Relaxed point defects in CaLaSiCu3 (Cmmm)

Each is one defect in a periodic cell, named by the atoms that it adds and removes. Nearby atoms may have rearranged, and its site needn't be the most stable one. Unless it was free, the lattice is the bulk crystal's, which may come from another functional.

One Ca vacancy (Ca9Cu30La10Si10), relaxed in r2SCAN:
59
Lattice="4.1812 -7.1052 -8.347 -8.3624 0 16.694 0 0 -20.8675" pbc="T T T"
Cu 2.022 -5.915 -22.91
Cu 2.04 -5.903 -18.813
Si 0.001 -4.724 -18.787
Cu -0.001 -2.356 -18.732
Ca 4.175 -7.103 -16.728
Cu -2.058 -5.915 -14.769
Cu 2.059 -5.889 -14.633
Si -0.007 -4.772 -14.623
Cu -0.007 -2.393 -14.567
Cu -2.162 -1.224 -14.553
Ca 4.166 -7.098 -12.666
La -2.146 -3.665 -12.541
La 2.074 -3.525 -12.546
Ca -0.02 -0.006 -12.495
Cu 2.018 -5.911 -10.612
Si -4.213 -2.403 -10.453
Cu -2.159 -1.235 -10.482
Cu -2.062 -5.925 -10.413
Cu -4.193 -4.785 -10.421
Si -0.03 -4.785 -10.431
Cu -0.011 -2.412 -10.434
La -2.106 -3.546 -8.354
Ca -4.181 -0.005 -8.404
Ca 0.032 -7.076 -8.34
La 2.115 -3.722 -8.349
Cu -6.256 -1.199 -6.438
Si -0.028 -4.735 -6.271
Cu -0.019 -2.374 -6.318
Si -4.224 -2.345 -6.287
Cu -2.17 -1.199 -6.298
Cu -2.057 -5.891 -6.231
Cu -4.217 -4.719 -6.237
Ca -0.008 -7.087 -4.156
La -2.131 -3.55 -4.19
La 2.064 -3.603 -4.212
La -6.319 -3.464 -4.185
Ca -4.251 -0.005 -4.22
Cu -8.288 -0.018 -2.697
Cu -0.015 -2.353 -2.247
Cu -2.146 -1.184 -2.236
Cu -2.055 -5.901 -2.062
Cu -4.189 -4.703 -2.085
Si -0.012 -4.748 -2.081
Si -4.193 -2.326 -2.083
Cu -6.226 -1.202 -2.035
La -6.244 -3.569 0.018
La -2.038 -3.435 -0.022
Ca -8.332 -0.023 0.199
Cu -2.047 -5.886 2.027
Cu -4.168 -4.663 2.043
Si -4.123 -2.262 2.082
Cu -6.212 -1.195 2.112
Cu -2.067 -1.081 2.065
La -2.095 -3.529 4.158
Cu -4.199 -4.776 6.112
Si -4.209 -2.384 6.281
Cu -6.239 -1.218 6.293
Ca -4.199 -0.008 8.36
Cu -6.24 -1.221 10.368

One La vacancy (Ca10Cu30La9Si10), relaxed in r2SCAN:
59
Lattice="4.1812 -7.1052 -8.347 -8.3624 0 16.694 0 0 -20.8675" pbc="T T T"
Cu 2.037 -5.949 -22.911
La 2.085 -3.569 -20.863
Cu 2.014 -5.925 -18.788
Cu -0.021 -2.354 -18.759
Si -0.028 -4.728 -18.731
Ca -0.014 -7.092 -16.678
La 2.059 -3.527 -16.666
La -2.113 -3.532 -16.587
Ca -0.069 -0.04 -16.614
Cu 2.032 -5.908 -14.578
Cu -2.068 -5.853 -14.488
Si -0.025 -4.753 -14.545
Cu -0.044 -2.399 -14.472
Cu -2.174 -1.271 -14.438
Cu -0.993 -3.901 -12.52
Ca -0.011 -0.019 -12.521
Cu -0.06 -2.426 -10.567
Cu -2.158 -1.252 -10.592
Si -0.063 -4.778 -10.487
Si -4.216 -2.29 -10.463
Cu 2.026 -5.896 -10.435
Cu -4.295 -4.634 -10.427
La -2.098 -3.575 -8.473
La 2.053 -3.535 -8.372
Ca -0.052 -0.009 -8.369
Cu -2.065 -5.914 -6.305
Cu 2.048 -5.925 -6.283
Si -0.012 -4.788 -6.306
Cu -4.191 -4.738 -6.293
Si -4.182 -2.359 -6.298
Cu -0.028 -2.402 -6.281
Cu -2.144 -1.207 -6.277
Cu -6.226 -1.175 -6.221
La -2.087 -3.553 -4.195
La 2.087 -3.584 -4.183
Ca -4.207 -0.011 -4.16
Cu -2.063 -5.887 -2.094
Si 0.005 -4.757 -2.095
Cu -4.201 -4.728 -2.079
Si -4.169 -2.351 -2.087
Cu 0.005 -2.373 -2.086
Cu -6.245 -1.27 -2.071
Cu -2.13 -1.192 -2.082
Ca -0.048 -7.079 0.008
La -2.094 -3.561 0.005
Ca -4.187 -0.001 -0.029
Cu -2.065 -5.893 2.112
Cu -4.189 -4.733 2.084
Si -4.188 -2.353 2.108
Cu -6.255 -1.211 2.082
Cu -2.151 -1.21 2.1
Ca -4.172 -7.101 4.196
La -6.24 -3.568 4.188
Ca -4.195 -0.009 4.192
Cu -4.19 -4.681 6.335
Si -4.241 -2.312 6.3
Cu -6.299 -1.186 6.251
Ca -4.187 -7.079 8.343
Cu -6.271 -1.185 10.429

One Cu vacancy (Ca10Cu29La10Si10), relaxed in r2SCAN:
59
Lattice="4.1812 -7.1052 -8.347 -8.3624 0 16.694 0 0 -20.8675" pbc="T T T"
La 2.093 -3.56 -25.037
Cu 2.05 -5.908 -22.943
Ca 0.004 -7.098 -20.866
Cu 2.047 -5.889 -18.775
Si -0.006 -4.737 -18.779
Cu -0.006 -2.351 -18.785
Ca 0.005 -7.099 -16.691
La 2.083 -3.546 -16.696
Ca -0.04 -0.016 -16.65
Cu -2.047 -5.914 -14.6
Cu 2.05 -5.906 -14.611
Si -0.002 -4.766 -14.596
Cu -0.005 -2.382 -14.59
Cu -2.134 -1.204 -14.581
Ca 0.002 -7.091 -12.512
La -2.082 -3.585 -12.5
Cu 2.034 -5.893 -10.442
Cu -4.249 -4.691 -10.428
Si 0.004 -4.732 -10.433
Cu 0.011 -2.366 -10.429
Si -4.15 -2.329 -10.427
Cu -2.115 -1.187 -10.431
Ca -0.007 -7.093 -8.366
La -2.074 -3.583 -8.361
Cu -2.049 -5.914 -6.27
Cu 2.059 -5.928 -6.255
Si 0.008 -4.786 -6.271
Cu -4.175 -4.731 -6.273
Cu 0.005 -2.396 -6.264
Si -4.171 -2.349 -6.266
Cu -6.222 -1.203 -6.252
Cu -2.127 -1.205 -6.27
Ca -4.175 -7.098 -4.17
La -6.273 -3.539 -4.177
La -2.085 -3.546 -4.179
Cu -2.052 -5.896 -2.088
Si 0.004 -4.761 -2.088
Cu -4.176 -4.703 -2.088
Cu 0 -2.377 -2.099
Si -4.169 -2.32 -2.09
Cu -6.244 -1.232 -2.087
Cu -2.13 -1.184 -2.098
Ca -4.173 -7.104 0.004
La -2.092 -3.562 -0.006
Ca -0.038 -0.015 -0.042
Cu -2.041 -5.911 2.081
Cu -4.179 -4.73 2.081
Si -4.185 -2.35 2.083
Cu -6.233 -1.202 2.063
Cu -2.144 -1.209 2.082
La -2.095 -3.555 4.177
La -6.263 -3.548 4.172
Ca -4.183 -0.008 4.178
Cu -4.175 -4.735 6.275
Si -4.169 -2.357 6.269
Cu -6.214 -1.196 6.266
La -6.263 -3.554 8.352
Cu -6.212 -1.207 10.438
Ca -8.355 -0.003 12.511

One Si vacancy (Ca10Cu30La10Si9), relaxed in r2SCAN:
59
Lattice="4.1812 -7.1052 -8.347 -8.3624 0 16.694 0 0 -20.8675" pbc="T T T"
Cu 2.034 -5.905 -22.966
Ca 0.003 -7.045 -20.827
Cu 2.007 -5.862 -18.783
Si 0 -4.669 -18.781
Cu 0 -2.328 -18.781
Ca -0.003 -7.045 -16.734
La -2.09 -3.538 -16.648
Ca -0.011 -0.034 -16.64
Cu -2.034 -5.905 -14.595
Cu 2.068 -5.908 -14.606
Si 0.017 -4.752 -14.583
Cu 0.006 -2.381 -14.562
Cu -2.131 -1.199 -14.522
Ca 4.168 -7.098 -12.503
La -2.04 -3.592 -12.465
Cu -1.988 -5.924 -10.44
Cu 2.09 -5.928 -10.412
Cu -4.181 -4.972 -10.434
Si 0.06 -4.791 -10.413
Cu 0.046 -2.428 -10.404
Cu -1.94 -1.106 -10.44
La -2.086 -3.592 -8.403
La 2.086 -3.592 -8.291
Si -4.191 -2.341 -6.408
Cu -2.09 -5.928 -6.282
Cu 1.988 -5.924 -6.254
Si -0.06 -4.791 -6.281
Cu -4.205 -4.715 -6.334
Cu -0.046 -2.428 -6.29
Cu -6.232 -1.199 -6.345
Cu -2.144 -1.205 -6.325
Ca -4.168 -7.098 -4.191
La -2.124 -3.569 -4.208
La 2.04 -3.592 -4.229
La -6.272 -3.538 -4.219
Ca -4.161 -0.018 -4.21
Cu -2.068 -5.908 -2.088
Si -0.017 -4.752 -2.111
Cu -4.202 -4.73 -2.1
Si -4.196 -2.357 -2.126
Cu -0.006 -2.381 -2.132
Cu -6.226 -1.195 -2.106
Cu -2.145 -1.217 -2.111
Ca 0.011 -0.034 -0.054
Ca -4.181 -7.096 0
La -6.265 -3.536 0.016
La -2.098 -3.536 -0.016
Ca -4.181 -0.03 0
Cu -2.007 -5.862 2.089
Cu -4.16 -4.73 2.1
Si -4.166 -2.357 2.126
Cu -6.217 -1.217 2.111
Cu -2.137 -1.195 2.106
La -6.238 -3.569 4.208
Ca -4.201 -0.018 4.21
Cu -4.157 -4.715 6.334
Cu -6.218 -1.205 6.325
Si -4.171 -2.341 6.408
Cu -6.422 -1.106 10.44
